Relaxed structures: P-3m1 CaI2(0001) on P63/mmc MoTe2(0001)

4 cells of CaI2(0001) on 7 of MoTe2(0001), with [1-210] along [5-4-10]; the film is strained by +4.9% and +4.9% in the plane and −4.4% along its normal. The learned potential PET-MAD placed the film on the substrate, for up to three pairs of terminations. DFT then relaxed up to 6 Å on each side of the interface, with the rest of the substrate held and the rest of the film rigid, and the same atoms of each slab alone.

The interface (12 Ca, 24 I, 28 Mo and 56 Te atoms), relaxed in r2SCAN+rVV10:
120
Lattice="-1.7729 9.2123 0 -7.0916 -6.1415 0 0 0 60.48" pbc="T T F"
Te -7.097 -2.047 7.6
Te -3.551 -2.047 7.6
Te -5.324 1.024 7.6
Te -1.778 1.024 7.6
Te -7.097 4.094 7.6
Te -3.551 4.094 7.6
Te -1.778 7.165 7.6
Mo -7.099 -4.094 9.389
Mo -5.326 -1.023 9.389
Mo -1.78 -1.023 9.389
Mo -7.099 2.048 9.389
Mo -3.553 2.048 9.389
Mo -5.326 5.119 9.389
Mo -1.78 5.119 9.389
Te -7.098 -2.047 11.183
Te -3.552 -2.047 11.183
Te -5.325 1.023 11.183
Te -1.779 1.023 11.183
Te -7.098 4.094 11.183
Te -3.552 4.094 11.183
Te -1.779 7.165 11.183
Te -7.092 -4.094 14.661
Te -5.319 -1.024 14.661
Te -1.773 -1.024 14.661
Te -7.092 2.047 14.661
Te -3.546 2.047 14.661
Te -5.319 5.118 14.661
Te -1.773 5.118 14.661
Mo -7.092 -2.047 16.456
Mo -3.546 -2.047 16.456
Mo -5.319 1.024 16.456
Mo -1.773 1.024 16.456
Mo -7.092 4.094 16.456
Mo -3.546 4.094 16.456
Mo -1.773 7.165 16.456
Te -7.092 -4.094 18.252
Te -5.319 -1.024 18.252
Te -1.773 -1.024 18.252
Te -7.092 2.047 18.252
Te -3.546 2.047 18.252
Te -5.319 5.118 18.252
Te -1.773 5.118 18.252
Te -7.092 -2.047 21.78
Te -3.546 -2.047 21.78
Te -5.319 1.024 21.78
Te -1.773 1.024 21.78
Te -7.092 4.094 21.78
Te -3.546 4.094 21.78
Te -1.773 7.165 21.78
Mo -7.092 -4.094 23.576
Mo -5.319 -1.024 23.576
Mo -1.773 -1.024 23.576
Mo -7.092 2.047 23.576
Mo -3.546 2.047 23.576
Mo -5.319 5.118 23.576
Mo -1.773 5.118 23.576
Te -7.092 -2.047 25.371
Te -3.546 -2.047 25.371
Te -5.319 1.024 25.371
Te -1.773 1.024 25.371
Te -7.092 4.094 25.371
Te -3.546 4.094 25.371
Te -1.773 7.165 25.371
Te -5.306 -1.033 28.84
Te -1.761 -1.023 28.847
Te -7.088 2.047 28.842
Te -3.529 2.05 28.842
Te -5.31 5.113 28.847
Te -1.761 5.113 28.847
Te -7.08 -4.099 28.85
Mo -7.08 -2.054 30.64
Mo -3.53 -2.053 30.636
Mo -5.309 1.021 30.622
Mo -1.762 1.022 30.644
Mo -7.083 4.09 30.645
Mo -3.537 4.095 30.64
Mo -1.767 7.157 30.639
Te -7.079 -4.096 32.444
Te -5.298 -1.018 32.41
Te -1.762 -1.022 32.434
Te -7.081 2.031 32.419
Te -3.549 2.048 32.419
Te -5.31 5.117 32.438
Te -1.757 5.111 32.435
I -6.009 -1.454 36.249
I -2.411 1.609 36.229
I -6.853 3.194 36.23
I -3.323 6.232 36.221
Ca -4.207 -3.481 37.898
Ca -0.647 -0.422 37.891
Ca -5.091 1.118 37.878
Ca -1.559 4.179 37.897
I -3.316 -0.923 39.547
I -7.748 0.603 39.548
I -6.866 -4.005 39.562
I -4.212 3.67 39.553
I -5.977 -1.446 42.892
I -2.431 1.625 42.892
I -6.863 3.16 42.892
I -3.317 6.231 42.892
Ca -4.204 -3.493 44.573
Ca -0.658 -0.422 44.573
Ca -5.09 1.113 44.573
Ca -1.545 4.184 44.573
I -6.864 -4.005 46.252
I -3.318 -0.934 46.252
I -7.75 0.601 46.252
I -4.204 3.672 46.252
I -5.98 -1.45 49.592
I -2.434 1.621 49.592
I -6.867 3.156 49.592
I -3.321 6.227 49.592
Ca -4.206 -3.498 51.269
Ca -0.66 -0.427 51.269
Ca -5.092 1.108 51.269
Ca -1.546 4.179 51.269
I -6.866 -4.009 52.931
I -3.32 -0.938 52.931
I -7.752 0.598 52.931
I -4.206 3.668 52.931

The strained slab of P-3m1 CaI2(0001) alone (12 Ca and 24 I atoms), relaxed in r2SCAN+rVV10:
36
Lattice="-1.7729 9.2123 0 -7.0916 -6.1415 0 0 0 30.24" pbc="T T F"
I -5.979 -1.449 6.774
I -2.435 1.625 6.768
I -6.868 3.158 6.766
I -3.319 6.228 6.77
Ca -4.205 -3.497 8.438
Ca -0.661 -0.422 8.434
Ca -5.092 1.113 8.439
Ca -1.548 4.182 8.438
I -6.865 -4.003 10.113
I -3.319 -0.936 10.114
I -7.748 0.602 10.111
I -4.205 3.675 10.118
I -5.977 -1.451 13.435
I -2.431 1.62 13.435
I -6.863 3.155 13.435
I -3.317 6.226 13.435
Ca -4.204 -3.498 15.116
Ca -0.658 -0.427 15.116
Ca -5.09 1.109 15.116
Ca -1.545 4.179 15.116
I -6.864 -4.01 16.795
I -3.318 -0.939 16.795
I -7.75 0.596 16.795
I -4.204 3.667 16.795
I -5.98 -1.455 20.134
I -2.434 1.616 20.134
I -6.867 3.151 20.134
I -3.321 6.222 20.134
Ca -4.206 -3.503 21.811
Ca -0.66 -0.432 21.811
Ca -5.092 1.104 21.811
Ca -1.546 4.174 21.811
I -6.866 -4.013 23.474
I -3.32 -0.943 23.474
I -7.752 0.593 23.474
I -4.206 3.664 23.474
